Relaxed crystal structures

RbFeBr3 (P63/mmc), relaxed in r2SCAN+rVV10:
{"group": "P6_3/mmc", "cell": {"a": 7.403, "c": 6.135}, "sites": [["Rb", "2c", "1/3", "2/3", 0.25], ["Fe", "2a", 0, 0, 0], ["Br", "6h", 0.8345, 0.669, 0.25]]}

RbVBr3 (P63/mmc), relaxed in r2SCAN+U:
{"group": "P6_3/mmc", "cell": {"a": 7.494, "c": 6.344}, "sites": [["Rb", "2c", "1/3", "2/3", 0.25], ["V", "2a", 0, 0, 0], ["Br", "6h", 0.8367, 0.6734, 0.25]]}

RbMo2Br7 (C2), relaxed in r2SCAN+rVV10:
{"group": "C2", "cell": {"a": 12.09, "b": 6.539, "c": 7.593, "beta": 107.01}, "sites": [["Rb", "2b", 0, 0.334, 0.5], ["Mo", "4c", 0.1259, 0.0104, 0.0625], ["Br", "2a", 0, 0.3364, 0], ["Br", "4c", -0.0008, 0.8459, 0.2461], ["Br", "4c", 0.2505, 0.6715, 0.1346], ["Br", "4c", 0.2506, 0.1609, 0.3605]]}

RbMo2Br7 (C2), relaxed in r2SCAN+rVV10:
{"group": "C2", "cell": {"a": 12.583, "b": 6.534, "c": 7.541, "beta": 107.12}, "sites": [["Rb", "2b", 0, 0.334, 0.5], ["Mo", "4c", 0.1412, 0.0064, 0.0701], ["Br", "2a", 0, 0.3156, 0], ["Br", "4c", 0.0021, 0.8535, 0.2361], ["Br", "4c", 0.2499, 0.6616, 0.1409], ["Br", "4c", 0.2602, 0.1591, 0.3671]]}

RbMo2Br4Cl3 (C2), relaxed in r2SCAN+rVV10:
{"group": "C2", "cell": {"a": 11.809, "b": 6.447, "c": 7.496, "beta": 106.77}, "sites": [["Rb", "2b", 0, 0.334, 0.5], ["Mo", "4c", 0.1235, 0.007, 0.0615], ["Cl", "2a", 0, 0.319, 0], ["Cl", "4c", -0.0019, 0.8513, 0.2345], ["Br", "4c", 0.2477, 0.6636, 0.1356], ["Br", "4c", 0.2504, 0.1604, 0.3616]]}

RbMo2Br4Cl3 (C2), relaxed in r2SCAN+rVV10:
{"group": "C2", "cell": {"a": 12.289, "b": 6.475, "c": 7.476, "beta": 107.24}, "sites": [["Rb", "2b", 0, 0.334, 0.5], ["Mo", "4c", 0.1392, 0.0201, 0.0695], ["Cl", "2a", 0, 0.3126, 0], ["Cl", "4c", 0.0018, 0.8774, 0.2228], ["Br", "4c", 0.2469, 0.6704, 0.1405], ["Br", "4c", 0.2626, 0.1729, 0.3686]]}

RbWMoBr7 (P1), relaxed in r2SCAN+rVV10:
{"group": "P1", "cell": {"a": 6.771, "b": 6.778, "c": 7.632, "alpha": 104.97, "beta": 104.92, "gamma": 57.81}, "sites": [["Rb", "1a", 0.666, 0.334, 0.5], ["Mo", "1a", 0.1095, 0.1333, 0.0608], ["W", "1a", 0.8677, 0.8915, 0.942], ["Br", "1a", 0.6551, 0.3433, 0.0015], ["Br", "1a", 0.1561, 0.8397, 0.2486], ["Br", "1a", 0.1573, 0.8451, 0.7516], ["Br", "1a", 0.58, 0.9229, 0.1336], ["Br", "1a", 0.0711, 0.4284, 0.8677], ["Br", "1a", 0.0863, 0.4093, 0.3608], ["Br", "1a", 0.5889, 0.9169, 0.6449]]}

RbMo2Br4Cl3 (C2), relaxed in r2SCAN+U:
{"group": "C2", "cell": {"a": 12.332, "b": 6.612, "c": 7.714, "beta": 106.79}, "sites": [["Rb", "2b", 0, 0.334, 0.5], ["Mo", "4c", 0.1356, 0.0193, 0.0659], ["Cl", "2a", 0, 0.3111, 0], ["Cl", "4c", 0.0006, 0.8771, 0.2199], ["Br", "4c", 0.2473, 0.6741, 0.1377], ["Br", "4c", 0.2582, 0.169, 0.3604]]}

RbMo2Br4Cl3 (P2/c), relaxed in r2SCAN+rVV10:
{"group": "P2/c", "cell": {"a": 7.449, "b": 6.484, "c": 11.968, "beta": 107.3}, "sites": [["Rb", "2f", 0.5, 0.4257, 0.25], ["Mo", "4g", 0.0642, 0.0881, 0.3716], ["Cl", "2e", 0, 0.4008, 0.25], ["Cl", "4g", 0.2383, 0.936, 0.2485], ["Br", "4g", 0.1217, 0.7529, 0.4964], ["Br", "4g", 0.3657, 0.2519, 0.4956]]}
